Relaxed surfaces of CoGe (P213)

Miller indices refer to the conventional cell with roughly a = 4.6 Å. A slab's termination, or an adsorbate's site, needn't be the most stable one. Unless it was free, the lattice is the bulk crystal's, which may come from another functional.

A (110) slab (32 Co and 32 Ge atoms), relaxed in r2SCAN with the first 28 atoms held:
64
Lattice="6.5022 0 0 0.0591 9.1745 0 0 0 26.5011" pbc="T T F"
Co 0.743 0.522 10.822
Ge 2.672 1.877 10.822
Co 0.772 5.109 10.822
Ge 2.702 6.464 10.822
Co 3.288 4.053 11.55
Co 3.317 8.64 11.55
Co 4.881 1.785 11.693
Co 4.91 6.372 11.693
Ge 5.486 4.18 12.436
Ge 5.516 8.768 12.436
Co 0.904 2.817 12.458
Co 0.934 7.404 12.458
Ge 1.633 0.408 13.018
Ge 1.662 4.996 13.018
Ge 3.27 2.707 13.483
Ge 3.299 7.294 13.483
Co 3.994 0.522 14.058
Ge 5.923 1.877 14.058
Co 4.023 5.109 14.058
Ge 5.953 6.464 14.058
Co 0.037 4.053 14.786
Co 0.066 8.64 14.786
Co 1.629 1.785 14.93
Co 1.659 6.372 14.93
Co 4.156 2.817 15.694
Ge 2.235 4.18 15.672
Co 4.185 7.404 15.694
Ge 2.264 8.768 15.672
Ge 3.491 2.767 6.964
Ge 3.52 7.355 6.964
Ge 6.034 1.759 7.477
Ge 6.064 6.346 7.477
Co 4.008 0.535 7.666
Co 4.038 5.123 7.666
Co 6.413 4 8.349
Co 6.442 8.587 8.349
Co 1.684 1.875 8.467
Co 1.713 6.462 8.467
Ge 2.18 4.218 8.873
Ge 2.21 8.805 8.873
Co 4.143 2.834 9.282
Co 4.172 7.421 9.282
Ge 4.854 0.428 9.79
Ge 4.884 5.015 9.79
Ge 0.026 2.694 10.218
Ge 0.056 7.281 10.218
Ge 4.872 0.393 16.288
Ge 4.902 4.98 16.288
Ge 6.516 2.727 16.705
Ge 6.545 7.315 16.705
Co 0.747 0.547 17.209
Co 0.777 5.134 17.209
Ge 2.718 1.922 17.63
Ge 2.747 6.509 17.63
Co 3.217 4.162 18.027
Co 3.246 8.749 18.027
Co 4.982 1.72 18.151
Co 5.012 6.307 18.151
Co 0.855 2.841 18.837
Co 0.884 7.428 18.837
Ge 5.343 4.056 19.045
Ge 5.373 8.644 19.045
Ge 1.334 0.494 19.537
Ge 1.364 5.082 19.537
